Relaxed structures from a DFT study of Sn on Ge's site at the perfect screw dislocation in Ge (Fd-3m)

They can include metastable forms and reference structures, such as a clean host or a free molecule. Learned potentials proposed many of the starting structures, and made any amorphous part.

The defect in the dipole's cell (Ge575Sn, charge +2), relaxed in r2SCAN:
576
Lattice="21.2816 -19.7002 2.0054 20.7081 19.7002 -2.014 0 0 16.0607" pbc="T T T"
Ge 30.172 10.253 -1.003
Ge 27.835 9.487 -0.779
Ge 13.865 6.898 -0.663
Ge 13.871 9.356 -0.729
Ge 25.522 6.197 -0.57
Ge 16.188 10.199 -0.59
Ge 23.173 10.285 -0.576
Ge 16.189 12.662 -0.554
Ge 25.486 13.592 -0.614
Ge 18.552 6.136 -0.497
Ge 20.866 6.979 -0.487
Ge 20.856 9.442 -0.532
Ge 23.167 12.749 -0.522
Ge 18.502 13.504 -0.48
Ge 18.583 3.675 -0.347
Ge 18.483 15.965 -0.336
Ge 20.785 16.822 -0.317
Ge 20.719 19.279 -0.051
Ge 14.184 -0.475 0.048
Ge 16.443 0.375 -0.034
Ge 40.81 0.402 0.005
Ge 5.836 0.474 0.083
Ge 30.076 0.545 0.301
Ge 25.724 -3.667 0.39
Ge 14.111 -2.939 0.377
Ge 5.713 2.923 0.376
Ge 36.072 3.62 0.408
Ge 28.028 -2.822 0.513
Ge 33.757 2.755 0.534
Ge 8.045 3.674 0.629
Ge 11.831 -3.875 0.669
Ge 8.044 6.153 0.732
Ge 11.824 -6.295 0.751
Ge 30.462 -6.973 0.862
Ge 31.352 6.971 0.882
Ge 10.36 9.419 1.005
Ge 31.358 9.433 0.954
Ge 9.47 -6.986 1.084
Ge 10.359 6.952 1.088
Ge 32.789 -6.199 1.206
Ge 32.831 -3.736 1.221
Ge 28.995 6.289 1.208
Ge 12.697 10.19 1.233
Ge 28.985 3.871 1.286
Ge 26.675 10.292 1.281
Ge 26.672 12.761 1.342
Ge 7.064 -2.773 1.436
Ge 12.748 2.797 1.401
Ge 15.048 6.101 1.391
Ge 24.356 7.011 1.449
Ge 17.361 9.398 1.434
Ge 24.349 9.473 1.414
Ge 15.016 13.477 1.443
Ge 15.067 3.638 1.546
Ge 22.041 6.168 1.528
Ge 17.367 6.936 1.485
Ge 19.677 10.239 1.474
Ge 19.669 12.7 1.523
Ge 21.981 13.545 1.509
Ge 4.75 -3.638 1.559
Ge 35.134 -2.947 1.567
Ge 26.71 2.924 1.582
Ge 10.75 -0.568 1.676
Ge 19.759 2.856 1.695
Ge 22.066 3.705 1.671
Ge 21.954 16.004 1.661
Ge 34.976 -0.496 1.891
Ge 26.634 0.459 1.912
Ge 17.538 -0.454 2.034
Ge 24.377 -0.395 1.991
Ge 2.29 0.441 1.987
Ge 12.966 0.369 1.963
Ge 19.84 0.399 1.981
Ge 37.297 0.369 1.994
Ge 6.972 -0.338 2.113
Ge 20.041 -16.841 2.283
Ge 22.344 -15.986 2.3
Ge 22.234 -3.696 2.302
Ge 17.592 -2.913 2.281
Ge 24.539 -2.844 2.344
Ge 22.32 -13.527 2.442
Ge 19.956 -6.999 2.446
Ge 15.283 -3.755 2.386
Ge 37.258 2.821 2.366
Ge 4.543 3.743 2.389
Ge 17.656 -12.768 2.486
Ge 24.633 -12.689 2.515
Ge 17.649 -10.303 2.539
Ge 24.629 -10.229 2.549
Ge 19.966 -9.462 2.493
Ge 15.299 -6.214 2.531
Ge 22.27 -6.157 2.454
Ge 15.336 -13.609 2.579
Ge 26.943 -6.938 2.617
Ge 29.191 -3.683 2.626
Ge 10.621 -2.893 2.616
Ge 12.985 -9.498 2.742
Ge 26.943 -9.391 2.687
Ge 12.986 -7.046 2.746
Ge 32.549 3.642 2.672
Ge 29.272 -6.143 2.801
Ge 9.197 3.009 2.762
Ge 32.546 6.111 2.809
Ge 9.1 0.6 3.048
Ge 30.089 0.633 2.958
Ge 30.175 10.266 3.019
Ge 33.984 -7.055 3.233
Ge 8.297 -6.129 3.162
Ge 30.186 3.037 3.215
Ge 11.547 6.113 3.166
Ge 8.312 -3.654 3.282
Sn 31.61 -2.862 3.348
Ge 11.549 3.642 3.313
Ge 27.846 7.021 3.284
Ge 13.864 9.392 3.293
Ge 27.843 9.482 3.268
Ge 13.871 6.926 3.357
Ge 16.189 10.208 3.426
Ge 23.17 10.276 3.437
Ge 25.482 13.579 3.389
Ge 18.544 6.127 3.515
Ge 25.523 6.203 3.455
Ge 20.86 6.972 3.524
Ge 20.853 9.434 3.48
Ge 16.183 12.668 3.463
Ge 23.164 12.739 3.49
Ge 18.496 13.512 3.538
Ge 36.284 -3.764 3.59
Ge 3.546 -2.835 3.626
Ge 16.26 2.814 3.612
Ge 25.543 3.742 3.586
Ge 38.59 -2.916 3.691
Ge 23.237 2.894 3.701
Ge 18.572 3.664 3.663
Ge 18.475 15.974 3.683
Ge 20.778 16.826 3.702
Ge 38.536 -0.456 3.944
Ge 27.967 -0.342 3.862
Ge 3.379 -0.39 3.986
Ge 21.005 -0.42 4.019
Ge 16.304 0.366 3.989
Ge 23.288 0.438 3.989
Ge 33.98 0.395 4.037
Ge 40.835 0.401 3.992
Ge 20.696 19.281 3.991
Ge 13.984 -0.49 4.098
Ge 5.635 0.461 4.064
Ge 23.522 -16.805 4.282
Ge 18.862 -16.03 4.324
Ge 18.763 -3.73 4.305
Ge 21.068 -2.878 4.281
Ge 18.79 -6.191 4.448
Ge 25.725 -3.637 4.427
Ge 14.108 -2.94 4.391
Ge 31.744 -0.438 4.401
Ge 5.711 2.924 4.392
Ge 36.08 3.658 4.436
Ge 18.835 -13.567 4.472
Ge 25.809 -13.5 4.525
Ge 21.15 -12.721 4.459
Ge 21.143 -10.257 4.504
Ge 23.461 -9.417 4.542
Ge 16.475 -7.028 4.525
Ge 23.454 -6.952 4.487
Ge 28.038 -2.783 4.526
Ge 14.168 -12.787 4.634
Ge 16.48 -9.49 4.562
Ge 25.773 -6.107 4.581
Ge 11.774 -3.688 4.646
Ge 33.767 2.819 4.584
Ge 28.129 -12.684 4.697
Ge 14.165 -10.33 4.7
Ge 28.13 -10.227 4.71
Ge 7.989 3.861 4.684
Ge 11.78 -6.168 4.752
Ge 8 6.28 4.763
Ge 30.468 -6.98 4.885
Ge 31.359 6.951 4.887
Ge 30.46 -9.444 4.961
Ge 10.366 9.427 5.022
Ge 31.355 9.418 4.964
Ge 9.464 -6.967 5.11
Ge 10.354 6.966 5.097
Ge 32.833 -6.321 5.244
Ge 29.041 6.158 5.246
Ge 12.699 10.19 5.286
Ge 26.657 10.316 5.294
Ge 32.896 -3.911 5.393
Ge 7.073 -2.815 5.417
Ge 12.758 2.757 5.447
Ge 29.044 3.68 5.355
Ge 15.047 6.085 5.403
Ge 17.362 9.394 5.447
Ge 24.343 9.473 5.431
Ge 26.656 12.772 5.361
Ge 22.032 6.171 5.541
Ge 17.366 6.929 5.501
Ge 24.347 7.01 5.466
Ge 19.68 10.237 5.488
Ge 19.674 12.701 5.534
Ge 15.019 13.476 5.469
Ge 21.989 13.549 5.522
Ge 4.755 -3.659 5.56
Ge 35.147 -2.943 5.622
Ge 26.713 2.921 5.6
Ge 15.075 3.616 5.565
Ge 9.066 0.552 5.689
Ge 19.751 2.857 5.705
Ge 22.057 3.71 5.682
Ge 21.964 16.011 5.671
Ge 35.19 -0.475 5.945
Ge 26.835 0.47 5.894
Ge 17.533 -0.459 5.999
Ge 6.852 -0.387 5.978
Ge 24.514 -0.386 6.001
Ge 19.816 0.399 5.968
Ge 37.447 0.375 6.016
Ge 12.846 0.322 6.128
Ge 2.286 0.438 6.055
Ge 20.048 -16.843 6.293
Ge 22.352 -15.992 6.311
Ge 22.24 -3.685 6.326
Ge 17.583 -2.915 6.287
Ge 15.278 -3.76 6.404
Ge 24.548 -2.835 6.38
Ge 37.282 2.822 6.372
Ge 4.54 3.743 6.402
Ge 22.329 -13.53 6.455
Ge 17.664 -12.751 6.505
Ge 24.643 -12.689 6.529
Ge 19.972 -9.452 6.512
Ge 19.962 -6.99 6.466
Ge 15.298 -6.22 6.537
Ge 22.277 -6.148 6.473
Ge 15.348 -13.585 6.607
Ge 17.655 -10.29 6.556
Ge 24.636 -10.228 6.563
Ge 26.953 -6.945 6.626
Ge 9.197 2.875 6.63
Ge 12.979 -9.498 6.727
Ge 26.961 -9.412 6.695
Ge 12.976 -7.037 6.71
Ge 29.279 -3.66 6.66
Ge 32.516 3.64 6.717
Ge 29.278 -6.131 6.819
Ge 10.623 -3.021 6.777
Ge 32.526 6.114 6.836
Ge 31.734 -0.604 6.998
Ge 30.172 10.252 7.028
Ge 10.718 -0.612 7.062
Ge 8.277 -6.126 7.186
Ge 31.63 -3.023 7.248
Ge 11.527 6.105 7.173
Ge 33.985 -7.057 7.309
Ge 8.272 -3.656 7.33
Ge 11.508 3.632 7.295
Ge 27.834 7.034 7.251
Ge 13.876 9.345 7.305
Ge 27.836 9.485 7.254
Ge 30.203 2.878 7.381
Ge 13.867 6.889 7.369
Ge 16.189 10.197 7.441
Ge 25.487 13.592 7.416
Ge 18.552 6.135 7.533
Ge 25.522 6.196 7.461
Ge 20.866 6.978 7.543
Ge 20.857 9.441 7.497
Ge 23.174 10.284 7.454
Ge 16.191 12.66 7.478
Ge 23.168 12.749 7.508
Ge 36.306 -3.764 7.619
Ge 3.567 -2.839 7.631
Ge 16.278 2.82 7.637
Ge 25.537 3.736 7.605
Ge 18.504 13.503 7.552
Ge 38.601 -2.913 7.726
Ge 23.228 2.894 7.707
Ge 18.583 3.675 7.683
Ge 18.491 15.964 7.699
Ge 20.791 16.822 7.715
Ge 33.866 0.329 7.904
Ge 38.538 -0.458 8.013
Ge 3.519 -0.39 8.007
Ge 20.98 -0.42 8.007
Ge 27.856 -0.387 8.027
Ge 16.443 0.374 7.996
Ge 23.281 0.435 7.955
Ge 40.816 0.405 8.036
Ge 20.722 19.279 7.98
Ge 14.184 -0.476 8.078
Ge 5.836 0.474 8.113
Ge 23.516 -16.803 8.307
Ge 18.875 -16.021 8.336
Ge 18.751 -3.725 8.318
Ge 21.056 -2.876 8.294
Ge 30.067 0.558 8.339
Ge 25.755 -3.659 8.436
Ge 14.109 -2.94 8.407
Ge 5.713 2.923 8.406
Ge 36.078 3.625 8.439
Ge 18.845 -13.561 8.485
Ge 25.811 -13.497 8.549
Ge 21.157 -12.718 8.47
Ge 21.147 -10.257 8.517
Ge 16.465 -7.028 8.543
Ge 23.456 -6.956 8.503
Ge 18.781 -6.187 8.463
Ge 16.474 -9.49 8.579
Ge 23.464 -9.418 8.556
Ge 25.775 -6.122 8.594
Ge 28.076 -2.817 8.573
Ge 33.764 2.763 8.567
Ge 14.152 -12.775 8.654
Ge 14.146 -10.306 8.715
Ge 11.83 -3.876 8.699
Ge 8.045 3.673 8.659
Ge 28.124 -12.662 8.762
Ge 28.129 -10.208 8.755
Ge 11.824 -6.296 8.781
Ge 8.044 6.152 8.762
Ge 30.468 -6.97 8.896
Ge 31.353 6.971 8.913
Ge 30.466 -9.438 8.979
Ge 10.361 9.417 9.036
Ge 31.357 9.432 8.985
Ge 9.469 -6.986 9.114
Ge 10.36 6.95 9.118
Ge 28.997 6.281 9.244
Ge 32.783 -6.171 9.256
Ge 28.991 3.861 9.326
Ge 12.699 10.185 9.261
Ge 26.675 10.292 9.312
Ge 32.782 -3.688 9.368
Ge 12.748 2.795 9.431
Ge 15.051 6.094 9.422
Ge 24.349 9.473 9.445
Ge 26.672 12.761 9.373
Ge 7.064 -2.773 9.465
Ge 17.368 6.934 9.515
Ge 24.356 7.01 9.48
Ge 17.364 9.395 9.464
Ge 19.679 10.238 9.505
Ge 15.016 13.476 9.472
Ge 21.983 13.545 9.539
Ge 4.752 -3.638 9.588
Ge 35.117 -2.941 9.62
Ge 26.711 2.921 9.614
Ge 15.068 3.633 9.577
Ge 22.04 6.169 9.558
Ge 19.672 12.699 9.553
Ge 10.749 -0.569 9.706
Ge 19.758 2.857 9.725
Ge 22.065 3.706 9.702
Ge 21.961 16.004 9.691
Ge 34.998 -0.492 9.926
Ge 26.636 0.456 9.941
Ge 24.377 -0.395 10.022
Ge 2.292 0.441 10.017
Ge 12.966 0.368 9.994
Ge 19.838 0.4 10.011
Ge 37.312 0.373 10.025
Ge 17.537 -0.454 10.064
Ge 6.972 -0.338 10.143
Ge 20.044 -16.838 10.314
Ge 22.347 -15.982 10.331
Ge 22.238 -3.696 10.332
Ge 17.587 -2.913 10.312
Ge 15.28 -3.755 10.417
Ge 24.544 -2.843 10.375
Ge 37.261 2.822 10.397
Ge 4.543 3.743 10.419
Ge 22.324 -13.522 10.472
Ge 17.659 -12.765 10.516
Ge 24.638 -12.682 10.545
Ge 19.968 -9.46 10.524
Ge 19.957 -6.998 10.476
Ge 22.271 -6.156 10.484
Ge 15.339 -13.606 10.61
Ge 17.65 -10.301 10.569
Ge 24.638 -10.22 10.58
Ge 26.959 -6.918 10.649
Ge 15.298 -6.214 10.561
Ge 10.621 -2.893 10.646
Ge 26.954 -9.377 10.717
Ge 29.316 -3.652 10.711
Ge 32.551 3.641 10.701
Ge 12.985 -9.498 10.773
Ge 12.985 -7.047 10.776
Ge 29.298 -6.126 10.84
Ge 9.197 3.008 10.792
Ge 32.546 6.11 10.841
Ge 30.098 0.6 10.969
Ge 30.174 10.266 11.049
Ge 9.1 0.599 11.078
Ge 8.297 -6.129 11.192
Ge 11.547 6.111 11.196
Ge 33.985 -7.062 11.259
Ge 8.311 -3.654 11.312
Ge 30.198 3.009 11.251
Ge 11.549 3.641 11.343
Ge 27.845 7.02 11.315
Ge 13.868 9.384 11.317
Ge 27.843 9.482 11.299
Ge 31.626 -2.89 11.383
Ge 13.872 6.92 11.386
Ge 25.482 13.581 11.419
Ge 18.544 6.127 11.546
Ge 25.523 6.202 11.485
Ge 20.853 9.434 11.511
Ge 16.19 10.206 11.455
Ge 23.17 10.276 11.467
Ge 16.185 12.666 11.491
Ge 23.165 12.739 11.52
Ge 36.29 -3.763 11.622
Ge 16.259 2.813 11.643
Ge 25.543 3.742 11.616
Ge 20.86 6.972 11.555
Ge 18.499 13.511 11.567
Ge 38.596 -2.916 11.723
Ge 3.55 -2.834 11.655
Ge 23.237 2.895 11.731
Ge 18.571 3.664 11.694
Ge 18.485 15.973 11.708
Ge 20.785 16.826 11.73
Ge 27.97 -0.341 11.894
Ge 38.542 -0.457 11.976
Ge 3.38 -0.39 12.016
Ge 21.004 -0.42 12.048
Ge 16.304 0.366 12.02
Ge 23.287 0.438 12.018
Ge 40.839 0.401 12.023
Ge 20.697 19.28 12.023
Ge 13.983 -0.49 12.128
Ge 33.971 0.368 12.055
Ge 5.636 0.461 12.094
Ge 23.523 -16.805 12.312
Ge 18.76 -3.73 12.333
Ge 21.064 -2.878 12.307
Ge 31.754 -0.568 12.333
Ge 18.864 -16.029 12.355
Ge 25.744 -3.639 12.446
Ge 14.106 -2.94 12.422
Ge 5.711 2.925 12.423
Ge 18.836 -13.566 12.503
Ge 21.151 -12.72 12.49
Ge 21.144 -10.257 12.533
Ge 23.456 -6.951 12.516
Ge 18.788 -6.191 12.477
Ge 36.069 3.642 12.468
Ge 25.809 -13.499 12.555
Ge 16.479 -9.491 12.593
Ge 23.462 -9.416 12.572
Ge 16.474 -7.029 12.556
Ge 25.775 -6.108 12.611
Ge 28.061 -2.779 12.558
Ge 33.751 2.797 12.613
Ge 14.167 -12.789 12.665
Ge 28.129 -12.684 12.726
Ge 14.164 -10.332 12.731
Ge 28.131 -10.227 12.74
Ge 11.773 -3.688 12.677
Ge 7.989 3.861 12.714
Ge 11.779 -6.168 12.783
Ge 8 6.28 12.793
Ge 30.47 -6.989 12.915
Ge 31.358 6.951 12.917
Ge 30.46 -9.449 12.992
Ge 31.355 9.418 12.994
Ge 9.463 -6.967 13.141
Ge 10.354 6.965 13.127
Ge 10.365 9.425 13.052
Ge 32.825 -6.306 13.251
Ge 32.839 -3.885 13.309
Ge 29.041 6.153 13.274
Ge 12.699 10.191 13.3
Ge 26.656 10.318 13.323
Ge 7.074 -2.814 13.448
Ge 29.047 3.673 13.382
Ge 15.047 6.086 13.435
Ge 26.655 12.774 13.391
Ge 12.758 2.758 13.478
Ge 17.366 6.93 13.531
Ge 24.346 7.011 13.496
Ge 17.362 9.394 13.478
Ge 24.342 9.473 13.461
Ge 19.68 10.237 13.518
Ge 15.019 13.476 13.494
Ge 4.757 -3.658 13.591
Ge 35.117 -2.947 13.629
Ge 26.712 2.922 13.63
Ge 15.075 3.617 13.597
Ge 22.032 6.171 13.572
Ge 19.674 12.701 13.564
Ge 21.989 13.548 13.552
Ge 9.066 0.552 13.72
Ge 19.751 2.857 13.736
Ge 22.057 3.71 13.713
Ge 21.964 16.011 13.702
Ge 26.835 0.473 13.924
Ge 17.533 -0.459 14.03
Ge 35.187 -0.484 13.968
Ge 6.853 -0.386 14.009
Ge 24.514 -0.387 14.029
Ge 19.816 0.4 13.999
Ge 37.444 0.37 14.043
Ge 2.287 0.438 14.086
Ge 12.847 0.323 14.158
Ge 20.049 -16.844 14.324
Ge 22.352 -15.993 14.342
Ge 22.238 -3.687 14.347
Ge 17.583 -2.915 14.317
Ge 15.278 -3.761 14.435
Ge 24.545 -2.837 14.392
Ge 37.278 2.816 14.403
Ge 4.541 3.742 14.432
Ge 22.329 -13.531 14.486
Ge 17.659 -12.758 14.535
Ge 19.969 -9.455 14.541
Ge 19.96 -6.993 14.495
Ge 22.275 -6.15 14.501
Ge 15.341 -13.597 14.637
Ge 24.642 -12.69 14.56
Ge 17.652 -10.295 14.586
Ge 24.635 -10.23 14.594
Ge 15.298 -6.221 14.568
Ge 26.959 -9.417 14.725
Ge 12.976 -7.037 14.741
Ge 26.95 -6.951 14.656
Ge 29.269 -3.667 14.689
Ge 9.197 2.876 14.66
Ge 32.51 3.636 14.747
Ge 12.978 -9.498 14.757
Ge 29.274 -6.137 14.845
Ge 10.623 -3.021 14.809
Ge 32.524 6.112 14.865
Ge 31.722 -0.62 14.977
Ge 10.718 -0.611 15.093
Ge 8.277 -6.125 15.217
Ge 31.627 -3.035 15.215
Ge 11.526 6.106 15.204
Ge 33.985 -7.057 15.315
Ge 11.508 3.633 15.326
Ge 27.833 7.037 15.276
Ge 8.272 -3.655 15.361
Ge 30.2 2.871 15.412
Ge 36.306 -3.765 15.623
Ge 25.536 3.738 15.634
Ge 38.602 -2.914 15.741
Ge 3.567 -2.838 15.662
Ge 16.278 2.822 15.668
Ge 23.228 2.894 15.737
Ge 33.849 0.317 15.917
Ge 38.531 -0.46 16.043
Ge 3.519 -0.39 16.038
Ge 20.98 -0.42 16.036
Ge 23.282 0.434 15.984
Ge 27.854 -0.383 16.058
Ge 23.516 -16.803 16.338
Ge 18.754 -3.725 16.347
Ge 21.059 -2.877 16.32
Ge 18.871 -16.024 16.366
Ge 18.842 -13.565 16.515
Ge 21.154 -12.722 16.5
Ge 21.144 -10.261 16.547
Ge 23.45 -6.961 16.532
Ge 18.781 -6.188 16.492
Ge 25.81 -13.499 16.579
Ge 16.473 -9.492 16.609
Ge 23.46 -9.422 16.586
Ge 16.465 -7.029 16.573
Ge 25.767 -6.129 16.621
Ge 14.15 -12.778 16.684
Ge 14.146 -10.308 16.745
Ge 28.123 -12.665 16.792
Ge 28.126 -10.212 16.786
Ge 30.463 -9.44 17.008
